Relaxed point defects in GaMnFe2 (P21/m)

Each is one defect in a periodic cell, named by the atoms that it adds and removes. Nearby atoms may have rearranged, and its site needn't be the most stable one. Unless it was free, the lattice is the bulk crystal's, which may come from another functional.

One interstitial H atom (Fe24Ga12HMn12, net moment 99.7 μB), relaxed in r2SCAN with the lattice free:
49
Lattice="-0.0308 8.4095 -0.0171 -7.9262 -4.1856 4.8795 23.1939 16.746 -5.1426" pbc="T T T"
Fe 21.714 17.81 -4.473
Fe 21.695 21.993 -4.484
Ga 15.542 11.512 -3.397
Ga 15.529 15.718 -3.412
Mn 18.106 15.699 -3.34
Mn 18.091 19.905 -3.339
Mn 15.245 13.626 -2.015
Mn 15.232 17.812 -2.013
Ga 17.8 22.008 -1.958
Mn 10.157 9.413 -1.91
Mn 10.135 13.625 -1.928
Ga 12.716 13.629 -1.861
Ga 12.7 17.832 -1.875
Ga 17.82 17.799 -1.943
Fe 11.616 11.526 -0.869
Fe 14.173 11.571 -0.9
Fe 11.621 15.726 -0.874
Fe 14.221 15.717 -0.869
Fe 6.543 7.329 -0.777
Fe 9.146 7.316 -0.768
Fe 6.529 11.535 -0.795
Fe 9.125 11.526 -0.791
Fe 4.063 3.131 -0.69
Fe 4.035 7.339 -0.697
H 15.244 18.862 -0.284
Fe 11.188 13.622 0.402
Fe 11.186 17.824 0.391
Fe 6.106 9.437 0.48
Fe 8.708 9.424 0.489
Fe 6.096 13.637 0.485
Fe 8.691 13.628 0.49
Fe 1.079 5.183 0.612
Fe 3.635 5.227 0.581
Fe 0.999 9.446 0.564
Fe 3.599 9.437 0.568
Ga 2.535 3.125 1.573
Ga 2.52 7.331 1.569
Mn 5.095 7.341 1.622
Mn 5.085 11.538 1.623
Ga -2.569 -1.045 1.655
Mn 0.006 3.127 1.727
Ga -2.579 3.155 1.652
Mn -0.011 7.351 1.708
Mn -2.87 5.258 3.034
Mn -2.854 1.055 3.052
Ga -0.291 5.242 3.109
Ga -0.308 9.445 3.107
Fe -6.462 -1.057 4.185
Fe -6.474 3.17 4.179
